Relaxed structures: Y4As2Se3

In Y4As2Se3, a fraction x of the As atoms was replaced by P. Every composition used one cell of 9 atoms with 2 of these sites, and the atoms and the lattice relaxed.

Y4As2Se3 (P-6m2), relaxed in TPSS (VASP):
{"group": "P-6m2", "cell": {"a": 8.581, "c": 3.923}, "sites": [["As", "1a", 0, 0, 0], ["As", "1c", "1/3", "2/3", 0], ["Se", "3k", 0.3997, 0.1998, 0.5], ["Y", "1e", "2/3", "1/3", 0], ["Y", "3k", 0.1631, 0.3262, 0.5]]}

Y4AsPSe3 (P-6m2), unstable to distortion according to a learned potential, relaxed in PBEsol (GPAW):
{"group": "P-6m2", "cell": {"a": 8.467, "c": 3.832}, "sites": [["As", "1c", "1/3", "2/3", 0], ["P", "1a", 0, 0, 0], ["Se", "3k", 0.3997, 0.1998, 0.5], ["Y", "1e", "2/3", "1/3", 0], ["Y", "3k", 0.1599, 0.3199, 0.5]]}

Y4AsPSe3 (P-6m2), unstable to distortion according to a learned potential, relaxed in LDA (VASP):
{"group": "P-6m2", "cell": {"a": 8.425, "c": 3.787}, "sites": [["As", "1c", "1/3", "2/3", 0], ["P", "1a", 0, 0, 0], ["Se", "3k", 0.399, 0.1995, 0.5], ["Y", "1e", "2/3", "1/3", 0], ["Y", "3k", 0.1601, 0.3202, 0.5]]}

Y4AsPSe3 (P-6m2), unstable to distortion according to a learned potential, relaxed in TPSS (VASP):
{"group": "P-6m2", "cell": {"a": 8.584, "c": 3.894}, "sites": [["As", "1c", "1/3", "2/3", 0], ["P", "1a", 0, 0, 0], ["Se", "3k", 0.4005, 0.2003, 0.5], ["Y", "1e", "2/3", "1/3", 0], ["Y", "3k", 0.1587, 0.3175, 0.5]]}

Y4P2Se3 (P-6m2), unstable to distortion according to a learned potential, relaxed in PBEsol (GPAW):
{"group": "P-6m2", "cell": {"a": 8.399, "c": 3.806}, "sites": [["P", "1a", 0, 0, 0], ["P", "1c", "1/3", "2/3", 0], ["Se", "3k", 0.3974, 0.1987, 0.5], ["Y", "1e", "2/3", "1/3", 0], ["Y", "3k", 0.1654, 0.3307, 0.5]]}

Y4P2Se3 (P-6m2), unstable to distortion according to a learned potential, relaxed in LDA (VASP):
{"group": "P-6m2", "cell": {"a": 8.345, "c": 3.775}, "sites": [["P", "1a", 0, 0, 0], ["P", "1c", "1/3", "2/3", 0], ["Se", "3k", 0.3968, 0.1984, 0.5], ["Y", "1e", "2/3", "1/3", 0], ["Y", "3k", 0.1662, 0.3324, 0.5]]}

Y4P2Se3 (P-6m2), unstable to distortion according to a learned potential, relaxed in TPSS (VASP):
{"group": "P-6m2", "cell": {"a": 8.517, "c": 3.868}, "sites": [["P", "1a", 0, 0, 0], ["P", "1c", "1/3", "2/3", 0], ["Se", "3k", 0.3985, 0.1993, 0.5], ["Y", "1e", "2/3", "1/3", 0], ["Y", "3k", 0.164, 0.3279, 0.5]]}
